Relaxed structures from a DFT study of an O vacancy near the interface of HfO2/SiO2 on Si(110)

They can include metastable forms and reference structures, such as a clean host or a free molecule. Learned potentials proposed many of the starting structures, and made any amorphous part.

A periodic cell (H4Hf34O129Si122, charge +1, net moment 1 μB), relaxed in HSE06:
289
Lattice="10.8885 0 0 0 11.549 0 -0.6497 0.8591 35.8661" pbc="T T T"
Si 2.402 5.859 0.191
Si 8.023 6.005 0.299
Si 1.18 7.913 0.334
Si 6.717 7.98 0.277
Si 2.551 9.865 0.261
Si 7.91 10.044 0.345
Si 6.77 3.966 0.365
Si 6.507 0.386 0.532
Si 2.592 2.141 0.484
Si 8.114 2.053 0.53
Si 1.24 0.228 0.571
Si 1.115 3.946 0.556
Si 3.933 5.966 2.094
Si 5.311 7.91 2.196
Si 3.896 9.802 2.232
Si 5.358 4.07 2.284
Si 9.344 5.983 2.288
Si 10.725 7.922 2.295
Si 9.333 9.859 2.276
Si 5.188 0.209 2.409
Si 9.444 2.102 2.432
Si 3.938 2.181 2.391
Si 10.772 0.174 2.461
Si 10.7 4.06 2.46
Si 2.596 5.989 4.122
Si 6.646 0.187 4.25
Si 6.666 4.074 4.235
Si 8.012 5.998 4.219
Si 1.196 7.894 4.217
Si 6.623 7.895 4.171
Si 2.574 9.796 4.205
Si 7.998 9.81 4.217
Si 1.254 0.187 4.314
Si 7.989 2.121 4.268
Si 2.547 2.16 4.279
Si 1.214 4.091 4.318
Si 5.29 4.064 6.14
Si 3.92 5.98 6.101
Si 9.366 5.989 6.146
Si 5.286 7.892 6.105
Si 3.942 9.814 6.133
Si 9.365 9.811 6.148
Si 5.284 0.2 6.154
Si 10.726 0.194 6.168
Si 3.941 2.137 6.165
Si 9.373 2.13 6.184
Si 10.727 4.069 6.227
Si 10.746 7.895 6.156
Si 1.234 0.194 8.036
Si 7.994 5.984 8.049
Si 6.617 7.89 8.035
Si 6.638 0.204 8.071
Si 2.579 2.132 8.081
Si 8.005 2.13 8.109
Si 1.216 4.049 8.145
Si 6.644 4.052 8.065
Si 2.583 5.964 8.071
Si 1.235 7.903 8.066
Si 2.589 9.822 8.069
Si 7.981 9.809 8.068
Si 9.424 5.995 9.909
Si 10.708 11.728 9.877
Si 3.897 2.138 10.031
Si 9.411 2.119 10.015
Si 5.313 4.028 10.006
Si 3.92 5.93 10.036
Si -0.131 7.917 9.973
Si 5.25 7.884 9.954
Si 3.915 9.826 10.033
Si 9.361 9.817 9.976
Si 5.269 11.754 9.98
Si -0.156 4.069 10.075
Si 6.866 4.021 11.8
Si 8.102 5.995 11.801
Si 6.713 7.872 11.774
Si 1.129 11.733 11.767
Si 2.378 2.169 11.867
Si 1.252 7.866 11.88
Si 8.028 9.825 11.928
Si 6.663 11.766 11.857
Si 8.107 2.05 11.974
Si 2.549 5.935 11.993
Si 2.525 9.841 11.969
Si 1.034 4.066 12.132
Si 5.39 4.095 13.528
Si 5.154 0.417 13.618
Si 3.852 2.336 13.612
Si 5.395 7.994 13.668
Si 4.098 9.901 13.741
Si -0.136 11.703 13.71
Si 4.082 5.998 13.796
Si 9.293 5.997 13.807
Si -0.077 7.796 13.78
Si 9.477 9.686 13.823
Si 9.217 1.893 14.1
Si 10.441 3.985 14.143
O 1.219 11.835 14.698
H 5.872 0.664 14.87
H 8.306 6.206 14.904
O 6.359 8.317 14.964
O 3.321 2.781 15.154
O 5.663 3.965 15.204
O 0.811 7.872 15.198
O 3.532 5.481 15.306
O 8.76 9.326 15.279
O 8.233 1.475 15.394
O 3.846 9.648 15.369
O 0.231 4.204 15.671
Si 4.141 4.041 15.829
Si 7.284 9.209 15.924
O 6.859 10.765 16.133
Si 1.284 11.547 16.267
O 0.414 10.202 16.495
Si 7.605 0.582 16.609
Si 0.891 8.656 16.592
Si 3.446 9.874 16.889
O 2.74 11.333 16.921
O 0.648 1.226 17.047
Si -0.142 4.485 17.198
O 2.387 8.68 17.214
O 7.198 8.464 17.35
O 4.088 3.929 17.44
O 9.392 5.362 17.376
O 6.497 1.392 17.507
O 8.783 11.694 17.643
O -0.087 8.018 17.686
O 1.058 5.224 18.007
O 10.424 3.167 18.082
O 4.527 9.874 18.102
Si 0.493 1.947 18.445
Si 8.618 5.719 18.723
O 7.027 5.858 18.654
Si 6.468 1.777 19.081
O 1.935 2.372 19.162
O 8.962 7.291 19.19
Hf 6.834 7.915 19.159
Si 10.458 7.979 19.238
O 7.214 3.163 19.316
Hf 3.636 3.68 19.285
Hf 9.084 11.11 19.475
O -0.095 0.982 19.632
Si 1.242 5.528 19.606
O 4.935 2.026 19.72
O 4.753 7.88 19.676
Si 4.212 9.459 19.655
O 2.835 5.517 19.841
O 7.685 9.615 19.867
O 7.218 0.602 19.958
O 0.587 6.972 19.982
O 10.344 9.416 19.978
O 8.967 4.932 20.096
O 2.727 9.808 20.131
O 0.588 4.371 20.516
Hf 6.959 4.519 20.737
O 4.918 4.592 20.662
O 5.211 10.099 20.753
O 6.628 6.648 21.015
Hf 1.552 1.372 21.094
Hf 4.449 6.618 21.429
O 9.014 11.28 21.512
Hf 6.885 10.759 21.599
O 3.183 0.54 21.762
Hf 4.609 2.139 21.931
Hf 10.074 4.655 21.94
O 6.451 2.989 22.038
O 3.086 7.973 22.021
O 0.73 11.213 21.968
O 9.51 7.419 22.098
Hf 2.49 9.978 22.139
Hf 9.947 9.405 22.215
O 8.047 5.004 22.523
O 7.768 9.185 22.568
O 5.621 12.048 22.59
O 9.443 2.881 22.731
O 1.023 2.209 22.759
O 3.321 5.593 22.786
Hf 7.694 7.093 22.814
O 0.928 8.786 22.903
O 0.479 5.551 23.012
O 5.574 7.38 23.103
Hf 10.097 0.88 23.239
Hf 1.744 6.98 23.458
O 3.702 2.955 23.556
Hf 7.564 2.911 23.766
O 3.763 10.032 23.755
O 8.203 0.969 23.877
O 9.781 10.493 23.865
O 5.954 4.68 24.443
Hf 3.996 4.904 24.534
Hf 4.873 8.503 24.625
O 6.267 10.139 24.582
Hf 4.951 11.698 24.556
Hf 1.898 2.327 24.711
O 8.312 6.694 24.739
O 6.018 1.892 24.789
O 3.328 7.108 24.812
O 0.199 1.179 24.965
O 3.129 0.837 25.214
O 2.105 4.29 25.262
O 0.69 6.813 25.35
Hf 8.259 10.53 25.403
O 7.925 3.52 25.662
Hf 7.127 5.443 26.027
O 5.846 7.091 25.985
O 9.643 9.17 25.956
Hf 9.786 7.305 26.11
O 8.919 12.013 26.436
O 4.498 9.239 26.58
O 5.217 11.814 26.612
Hf 6.406 2.351 26.748
O 3.885 5.433 26.654
Hf 1.745 5.695 26.82
O 1.584 2.068 26.862
Hf -0.092 12.087 27.039
O 7.331 9.889 27.061
O 4.389 2.584 27.206
O 8.565 6.137 27.322
Hf 3.232 0.824 27.405
O 6.213 4.278 27.421
O 1.73 10.85 27.35
Hf 4.451 7.353 27.467
O 0.135 4.688 27.562
O 2.44 7.557 27.599
Hf 5.689 10.231 27.92
O -0.127 7.421 27.96
Hf 1.107 9.052 28.272
Hf 4.385 4.202 28.446
O 6.825 1.587 28.483
O -0.433 1.772 28.464
O 2.446 4.572 28.473
O -0.496 10.475 28.47
Hf 1.02 3.064 28.701
O 5.333 8.523 28.928
Hf 9.753 5.682 28.992
O 4.893 6.081 29.03
O 4.263 11.455 28.996
O 2.62 1.85 29.246
O 8.242 4.628 29.727
O 8.051 11.287 29.677
Si 9.527 10.661 29.845
Si 7.307 1.148 29.954
O 0.18 4.358 30.126
O 1.737 8.963 30.067
O 4.667 3.306 30.328
O 9.271 9.189 30.354
Hf 4.09 1.153 30.591
O 8.319 2.2 30.609
O 9.713 6.757 30.638
Hf 5.357 7.24 30.646
O 6.013 0.905 30.877
O -0.456 11.518 30.859
O 7.219 7.61 31.014
Si 8.162 3.744 31.07
Si 8.783 7.931 31.216
O 3.982 8.409 31.368
Si 2.389 8.496 31.495
O 0.426 2.333 31.622
Si 0.046 3.913 31.703
Si 5.188 4.055 31.731
O 4.846 5.606 31.702
O 6.783 3.9 31.878
O 1.79 7.053 31.912
Si -0.217 0.918 32.13
O 9.382 4.087 32.098
O 3.296 11.784 32.12
O 1.988 9.531 32.65
O 1.099 4.676 32.652
O 4.423 3.121 32.83
O 8.982 8.336 32.764
O 9.291 1.128 32.934
Si 2.283 11.038 33.142
O 0.872 11.81 33.1
Si 1.282 6.209 33.185
O -0.19 6.628 33.659
Si 9.578 7.685 34.097
Si 8.974 1.157 34.515
Si 4.362 3.073 34.465
O 2.264 6.422 34.473
O 2.744 10.939 34.699
O 8.163 2.499 34.938
O 2.822 3.082 34.945
O 8.42 6.897 34.895
O 8.183 11.34 34.902
O 5.045 1.705 35.01
O 5.13 4.42 34.958
O -0.62 8.833 35.002
H 5.168 8.807 34.95
O -0.494 1.245 35.234
H -0.479 4.634 35.283

A periodic cell (H4Hf34O129Si122, charge +1, net moment 1 μB), relaxed in HSE06:
289
Lattice="10.8885 0 0 0 11.549 0 -0.6497 0.8591 35.8661" pbc="T T T"
Si 2.404 5.88 0.196
Si 8.03 6.015 0.312
Si 1.179 7.933 0.346
Si 6.724 7.991 0.267
Si 2.55 9.883 0.276
Si 7.911 10.06 0.323
Si 6.774 3.982 0.373
Si 6.507 0.402 0.514
Si 8.118 2.066 0.517
Si 2.589 2.159 0.48
Si 1.236 0.247 0.565
Si 1.115 3.966 0.551
Si 3.938 5.977 2.092
Si 5.317 7.92 2.188
Si 3.902 9.812 2.236
Si 5.358 4.078 2.286
Si 9.347 5.994 2.296
Si 10.724 7.934 2.301
Si 9.332 9.871 2.262
Si 5.193 0.22 2.398
Si 9.444 2.112 2.422
Si 3.938 2.19 2.384
Si 10.771 0.184 2.454
Si 10.7 4.069 2.455
Si 2.599 5.995 4.116
Si 6.649 0.194 4.24
Si 6.669 4.079 4.233
Si 8.013 6.003 4.221
Si 1.199 7.901 4.217
Si 6.627 7.901 4.164
Si 2.578 9.802 4.204
Si 8.001 9.817 4.206
Si 1.256 0.191 4.306
Si 7.992 2.127 4.259
Si 2.55 2.163 4.272
Si 1.218 4.095 4.31
Si 5.289 0.201 6.146
Si 5.293 4.064 6.136
Si 3.924 5.981 6.092
Si 9.371 5.989 6.143
Si 5.29 7.893 6.096
Si 3.947 9.815 6.128
Si 9.369 9.812 6.138
Si 10.73 0.194 6.159
Si 3.945 2.137 6.157
Si 9.378 2.13 6.173
Si 10.732 4.069 6.219
Si 10.749 7.896 6.154
Si 7.999 5.979 8.043
Si 6.623 7.885 8.024
Si 1.238 11.738 8.026
Si 6.643 0.2 8.062
Si 2.583 2.126 8.072
Si 8.01 2.125 8.097
Si 1.222 4.045 8.136
Si 6.649 4.047 8.057
Si 2.587 5.96 8.059
Si 1.24 7.899 8.062
Si 2.594 9.818 8.061
Si 7.986 9.806 8.058
Si 9.431 5.986 9.9
Si 5.257 7.874 9.941
Si -0.175 11.719 9.866
Si 3.902 2.127 10.019
Si 9.418 2.111 10
Si 5.317 4.016 9.996
Si 3.927 5.92 10.019
Si -0.127 7.91 9.967
Si 3.924 9.815 10.02
Si 9.365 9.809 9.967
Si 5.276 11.744 9.973
Si -0.15 4.059 10.064
Si 6.873 4.004 11.787
Si 8.102 5.98 11.786
Si 6.719 7.859 11.761
Si 1.141 11.713 11.751
Si 6.673 11.755 11.85
Si 2.383 2.153 11.854
Si 1.255 7.854 11.874
Si 8.033 9.811 11.92
Si 8.122 2.036 11.961
Si 2.55 5.923 11.967
Si 2.536 9.825 11.954
Si 1.042 4.052 12.12
Si 5.391 4.086 13.507
Si 5.164 0.408 13.612
Si 3.858 2.323 13.596
Si 5.399 7.979 13.651
Si 4.109 9.89 13.725
Si -0.116 11.66 13.696
Si 4.08 5.99 13.763
Si 9.29 5.967 13.79
Si -0.081 7.762 13.77
Si 9.477 9.653 13.816
Si 9.252 1.862 14.075
Si 10.453 3.965 14.134
O 1.236 11.765 14.691
H 5.877 0.657 14.867
H 8.308 6.174 14.892
O 6.353 8.276 14.959
O 3.318 2.774 15.132
O 5.657 3.967 15.185
O 0.784 7.817 15.201
O 3.519 5.478 15.269
O 8.759 9.279 15.271
O 3.844 9.636 15.347
O 8.274 1.419 15.361
O 0.229 4.201 15.667
Si 4.131 4.043 15.8
Si 7.282 9.165 15.919
O 6.864 10.725 16.112
Si 1.278 11.49 16.264
O 0.406 10.148 16.498
Si 7.636 0.535 16.573
Si 0.884 8.602 16.593
Si 3.444 9.824 16.872
O 2.727 11.278 16.936
O 0.628 1.179 17.015
Si -0.155 4.457 17.195
O 2.394 8.618 17.176
O 7.188 8.422 17.347
O 6.543 1.39 17.44
O 4.069 3.948 17.409
O 9.382 5.337 17.385
O 8.792 11.63 17.624
O -0.071 7.969 17.711
O 10.391 3.124 18.045
O 1.048 5.171 18.031
O 4.531 9.793 18.079
Si 0.468 1.909 18.408
Si 8.607 5.684 18.734
O 7.013 5.814 18.682
Si 6.486 1.741 19.016
O 1.907 2.355 19.108
Hf 3.616 3.648 19.244
O 8.942 7.258 19.19
Hf 6.802 7.864 19.152
O 7.236 3.113 19.325
Si 10.444 7.934 19.255
Hf 9.073 11.063 19.468
O -0.112 0.95 19.606
O 4.931 1.994 19.582
Si 1.213 5.468 19.634
O 4.72 7.754 19.618
Si 4.181 9.329 19.611
O 7.182 0.536 19.899
O 2.804 5.472 19.892
O 7.678 9.547 19.867
O 0.539 6.902 20.015
O 10.331 9.369 19.998
O 8.95 4.905 20.109
O 2.68 9.634 20.051
O 0.561 4.299 20.529
O 4.906 4.536 20.617
Hf 6.94 4.47 20.742
O 5.183 9.944 20.73
Hf 1.536 1.371 21.05
O 6.564 6.616 21.072
Hf 4.397 6.53 21.423
O 8.961 11.212 21.498
O 3.163 11.953 21.453
Hf 6.863 10.658 21.56
Hf 4.649 1.97 21.772
Hf 10.055 4.654 21.947
O 6.434 2.945 22.042
O 3.078 7.923 22.02
Hf 2.449 9.947 22.035
O 0.711 11.216 21.955
O 9.448 7.379 22.132
Hf 9.905 9.377 22.237
O 8.018 4.962 22.533
O 5.63 11.961 22.508
O 7.709 9.137 22.641
O 9.461 2.888 22.744
O 1.072 2.198 22.755
O 0.895 8.745 22.847
O 3.358 5.556 22.885
Hf 7.65 7.029 22.871
O 0.476 5.53 23.016
O 5.486 7.242 23.247
Hf 10.15 0.905 23.268
O 3.749 2.246 23.487
Hf 1.727 6.963 23.461
O 3.699 10.112 23.672
Hf 7.564 2.92 23.779
O 8.233 0.982 23.872
O 9.806 10.521 23.853
O 6.024 4.618 24.468
O 6.184 10.283 24.535
Hf 4.789 11.906 24.489
Hf 4.857 8.705 24.584
Hf 1.984 2.392 24.682
Hf 4.276 5.486 24.696
O 6.078 1.884 24.843
O 8.314 6.604 24.773
O 3.259 7.33 24.852
O 0.227 1.274 24.975
O 2.374 4.383 25.187
O 2.996 0.788 25.346
Hf 8.208 10.607 25.315
O 0.683 6.798 25.361
O 7.96 3.487 25.709
O 9.49 9.123 25.83
O 5.71 6.923 25.887
Hf 7.199 5.361 26.089
Hf 9.775 7.307 26.126
O 8.936 12.029 26.4
O 4.564 9.268 26.54
O 5.114 11.848 26.576
Hf 6.38 2.296 26.8
O 3.884 5.519 26.762
Hf 1.774 5.687 26.799
O 1.588 2.169 26.889
O 7.311 9.979 27.002
Hf -0.103 12.151 27.03
O 4.401 2.593 27.323
O 8.552 6.168 27.371
O 1.698 10.882 27.396
Hf 3.183 0.857 27.456
O 6.247 4.227 27.487
Hf 4.439 7.448 27.482
O 0.143 4.761 27.567
O 2.421 7.585 27.619
Hf 5.718 10.366 27.917
O -0.187 7.517 27.988
Hf 1.091 9.093 28.314
O 6.786 1.264 28.436
O -0.467 1.837 28.446
Hf 4.399 4.271 28.487
O 2.449 4.59 28.497
O 10.36 10.521 28.458
Hf 1.018 3.092 28.719
O 5.331 8.63 28.912
Hf 9.772 5.734 29.027
O 4.955 6.161 29.027
O 4.226 11.49 29.031
O 2.562 1.866 29.316
O 8.248 4.676 29.735
O 8.065 11.212 29.85
Si 9.588 10.685 29.886
Si 7.288 1.078 29.971
O 0.178 4.394 30.14
O 1.773 9.003 30.09
O 4.671 3.35 30.34
O 9.501 9.206 30.439
O 8.274 2.221 30.496
Hf 4.064 1.189 30.618
Hf 5.414 7.322 30.629
O 9.733 6.759 30.703
O -0.381 11.602 30.832
O 5.992 0.93 30.902
O 7.28 7.752 30.924
Si 8.16 3.744 31.043
Si 8.841 7.981 31.238
O 4.019 8.446 31.384
Si 2.426 8.524 31.512
O 0.47 2.373 31.657
Si 0.05 3.941 31.715
Si 5.212 4.101 31.736
O 4.939 5.666 31.684
O 6.798 3.88 31.884
O 1.831 7.075 31.916
Si -0.179 0.955 32.14
O 9.376 4.053 32.087
O 3.302 11.814 32.155
O 1.087 4.717 32.667
O 2.015 9.545 32.676
O 4.416 3.187 32.831
O 8.935 8.352 32.804
O 9.305 1.152 32.912
O 0.879 11.819 33.124
Si 1.295 6.249 33.189
Si 2.295 11.055 33.168
O -0.173 6.69 33.654
Si 9.576 7.711 34.12
Si 8.975 1.176 34.495
Si 4.36 3.11 34.464
O 2.274 6.45 34.48
O 2.756 10.957 34.724
O 8.164 2.517 34.921
O 2.819 3.107 34.942
O 8.447 6.889 34.924
H 5.174 8.805 34.941
O 8.181 11.359 34.878
O 5.045 1.737 34.996
O 5.127 4.452 34.967
O -0.631 8.865 35.023
O -0.499 1.26 35.227
H -0.474 4.66 35.273

A periodic cell (H4Hf34O129Si122), relaxed in HSE06:
289
Lattice="10.8885 0 0 0 11.549 0 -0.6497 0.8591 35.8661" pbc="T T T"
Si 2.398 5.857 0.183
Si 8.023 6.003 0.302
Si 1.176 7.912 0.33
Si 6.714 7.977 0.279
Si 2.549 9.864 0.25
Si 7.903 10.043 0.345
Si 6.768 3.965 0.373
Si 6.5 0.387 0.529
Si 2.589 2.139 0.482
Si 8.111 2.05 0.53
Si 1.236 0.226 0.568
Si 1.111 3.944 0.554
Si 3.927 5.961 2.093
Si 5.306 7.905 2.197
Si 3.89 9.798 2.228
Si 5.354 4.066 2.29
Si 9.343 5.98 2.29
Si 10.725 7.918 2.296
Si 9.33 9.854 2.276
Si 5.183 0.204 2.408
Si 9.442 2.096 2.432
Si 3.933 2.177 2.39
Si 10.771 0.168 2.461
Si 10.698 4.055 2.46
Si 2.594 5.982 4.124
Si 6.642 0.18 4.248
Si 6.663 4.067 4.24
Si 8.01 5.991 4.221
Si 1.192 7.888 4.219
Si 6.619 7.888 4.173
Si 2.572 9.789 4.205
Si 7.996 9.803 4.218
Si 1.251 0.179 4.315
Si 7.987 2.114 4.267
Si 2.544 2.153 4.28
Si 1.21 4.084 4.319
Si 5.288 4.055 6.146
Si 3.917 5.971 6.105
Si 9.362 5.98 6.148
Si 5.283 7.883 6.108
Si 3.939 9.804 6.133
Si 5.283 0.191 6.154
Si 10.723 0.184 6.169
Si 3.937 2.128 6.166
Si 9.37 2.121 6.185
Si 10.725 4.06 6.229
Si 10.744 7.885 6.16
Si 9.361 9.801 6.15
Si 6.613 7.877 8.04
Si 1.23 11.731 8.037
Si 6.636 0.192 8.071
Si 2.576 2.12 8.082
Si 8.003 2.12 8.111
Si 1.213 4.039 8.149
Si 6.64 4.041 8.072
Si 2.582 5.952 8.079
Si 7.992 5.973 8.052
Si 1.232 7.891 8.072
Si 2.587 9.81 8.071
Si 7.979 9.796 8.071
Si 9.418 5.981 9.913
Si 10.701 11.713 9.876
Si 3.894 2.124 10.03
Si 9.41 2.108 10.017
Si 5.311 4.014 10.016
Si 3.917 5.916 10.046
Si -0.132 7.901 9.981
Si 5.248 7.87 9.96
Si 3.913 9.812 10.035
Si 9.356 9.799 9.981
Si 5.269 11.74 9.981
Si -0.157 4.058 10.079
Si 6.859 4.003 11.815
Si 8.091 5.98 11.802
Si 6.7 7.855 11.788
Si 1.126 11.715 11.76
Si 2.371 2.152 11.859
Si 1.25 7.848 11.89
Si 8.025 9.804 11.935
Si 6.669 11.752 11.854
Si 8.112 2.037 11.978
Si 2.555 5.92 12.011
Si 2.522 9.825 11.969
Si 1.034 4.055 12.137
Si 5.381 4.065 13.547
Si 5.155 0.402 13.607
Si 3.842 2.312 13.604
Si 5.384 7.974 13.692
Si 4.097 9.889 13.743
Si -0.132 11.683 13.706
Si 4.08 5.966 13.832
Si 9.285 5.983 13.805
Si -0.08 7.778 13.792
Si 9.475 9.669 13.833
Si 9.232 1.88 14.103
Si 10.441 3.979 14.151
O 1.226 11.802 14.682
H 5.876 0.65 14.856
H 8.293 6.19 14.897
O 6.354 8.319 14.971
O 3.298 2.743 15.132
O 5.644 3.907 15.212
O 0.808 7.833 15.206
O 3.53 5.428 15.325
O 8.751 9.307 15.278
O 8.255 1.457 15.386
O 3.841 9.667 15.366
O 0.223 4.223 15.667
Si 4.124 3.976 15.868
Si 7.277 9.21 15.942
O 6.865 10.773 16.119
Si 1.264 11.527 16.26
O 0.412 10.166 16.466
Si 7.639 0.57 16.619
Si 0.899 8.627 16.599
Si 3.442 9.879 16.893
O 2.714 11.328 16.925
O 0.587 1.198 17.007
Si -0.162 4.49 17.202
O 2.401 8.666 17.2
O 9.374 5.371 17.37
O 7.188 8.476 17.363
O 6.562 1.409 17.51
O 4.063 3.83 17.456
O 8.82 11.646 17.623
O -0.058 7.997 17.709
O 10.387 3.152 18.039
O 1.033 5.223 18.015
O 4.527 9.886 18.092
Si 0.474 1.941 18.407
Si 8.616 5.732 18.73
O 7.029 5.883 18.662
Si 6.53 1.8 19.088
O 1.914 2.388 19.059
O 8.971 7.306 19.186
Hf 6.847 7.94 19.195
O 7.278 3.188 19.323
Si 10.475 7.967 19.263
Hf 3.63 3.629 19.372
Hf 9.14 11.116 19.479
O -0.082 0.999 19.619
Si 1.245 5.496 19.617
O 5.015 2.022 19.718
O 4.752 7.897 19.676
Si 4.234 9.484 19.656
O 7.297 0.619 19.945
O 2.833 5.508 19.851
O 7.745 9.617 19.876
O 0.577 6.933 20.008
O 10.395 9.414 19.983
O 8.986 4.957 20.102
O 2.76 9.86 20.142
O 0.597 4.315 20.512
O 4.933 4.619 20.693
O 5.28 10.117 20.704
Hf 6.963 4.525 20.755
O 6.643 6.68 21.017
Hf 1.635 1.532 21.068
Hf 4.442 6.634 21.424
O 9.053 11.288 21.514
Hf 6.919 10.803 21.598
O 3.169 0.558 21.88
Hf 4.547 2.172 21.92
Hf 10.081 4.634 21.936
O 6.452 3.001 22.045
O 3.081 7.991 22.017
O 0.743 11.243 22.007
O 9.507 7.461 22.09
Hf 2.468 10.039 22.145
Hf 9.968 9.432 22.228
O 8.068 5.027 22.521
O 7.773 9.225 22.602
O 5.632 12.035 22.577
O 9.431 2.866 22.718
O 1.016 2.27 22.769
O 3.317 5.612 22.79
Hf 7.705 7.121 22.808
O 0.931 8.799 22.918
O 0.469 5.577 22.992
O 5.575 7.388 23.104
Hf 10.147 0.883 23.202
Hf 1.748 6.999 23.446
O 3.707 2.982 23.609
Hf 7.563 2.867 23.749
O 8.213 0.932 23.847
O 3.748 10.027 23.767
O 9.811 10.509 23.883
O 5.946 4.694 24.448
Hf 3.99 4.908 24.527
Hf 4.931 11.7 24.513
Hf 4.864 8.51 24.615
O 6.245 10.147 24.598
Hf 1.899 2.351 24.695
O 8.311 6.703 24.738
O 6.03 1.874 24.794
O 3.315 7.119 24.826
O 0.203 1.193 24.96
O 3.118 0.846 25.211
O 2.087 4.313 25.266
O 0.677 6.829 25.354
Hf 8.253 10.564 25.361
O 7.917 3.513 25.649
Hf 7.126 5.44 26.006
O 5.849 7.095 25.99
O 9.616 9.185 25.954
Hf 9.772 7.324 26.103
O 8.91 12.035 26.425
O 4.487 9.236 26.58
O 5.187 11.815 26.598
Hf 6.406 2.352 26.738
O 3.882 5.438 26.658
Hf 1.742 5.712 26.806
O 1.582 2.082 26.857
O 7.331 9.931 27.049
Hf -0.102 12.099 27.017
O 4.387 2.587 27.207
O 8.562 6.143 27.32
O 1.721 10.854 27.34
Hf 3.227 0.828 27.379
O 6.215 4.279 27.416
Hf 4.453 7.359 27.457
O 0.129 4.706 27.56
O 2.436 7.568 27.604
Hf 5.683 10.243 27.892
O -0.14 7.441 27.966
Hf 1.106 9.061 28.261
Hf 4.38 4.213 28.428
O 6.82 1.573 28.476
O -0.437 1.78 28.454
O 2.441 4.586 28.471
O -0.5 10.484 28.466
Hf 1.021 3.071 28.676
O 5.338 8.532 28.923
Hf 9.751 5.694 28.974
O 4.897 6.087 29.029
O 4.254 11.46 28.99
O 2.611 1.86 29.245
O 8.239 4.643 29.726
O 8.056 11.293 29.701
Si 9.534 10.671 29.843
Si 7.302 1.152 29.949
O 0.173 4.352 30.121
O 1.735 8.978 30.065
O 4.662 3.316 30.324
O 9.29 9.201 30.371
Hf 4.081 1.158 30.568
O 8.311 2.209 30.605
O 9.717 6.759 30.64
Hf 5.362 7.256 30.626
O 6.006 0.919 30.875
O -0.444 11.527 30.859
O 7.224 7.624 31.01
Si 8.158 3.754 31.061
Si 8.789 7.935 31.209
O 3.981 8.412 31.368
Si 2.389 8.507 31.485
O 0.426 2.34 31.651
Si 0.04 3.918 31.695
Si 5.185 4.069 31.718
O 4.85 5.621 31.698
O 6.78 3.908 31.877
O 1.785 7.068 31.913
Si -0.216 0.921 32.132
O 9.377 4.091 32.098
O 3.287 11.803 32.117
O 1.091 4.685 32.648
O 1.993 9.538 32.65
O 4.422 3.145 32.833
O 8.979 8.331 32.767
O 9.286 1.12 32.935
Si 2.282 11.047 33.133
O 0.864 11.808 33.114
Si 1.282 6.215 33.178
O -0.184 6.633 33.679
Si 9.574 7.685 34.097
Si 8.966 1.155 34.511
Si 4.36 3.083 34.459
O 2.266 6.419 34.472
O 2.746 10.944 34.696
O 8.154 2.496 34.937
O 2.82 3.084 34.947
O 8.419 6.893 34.901
O 8.176 11.339 34.905
O 5.043 1.714 35.01
O 5.122 4.427 34.973
O -0.634 8.835 35.011
H 5.164 8.801 34.954
O -0.508 1.248 35.244
H -0.486 4.627 35.285
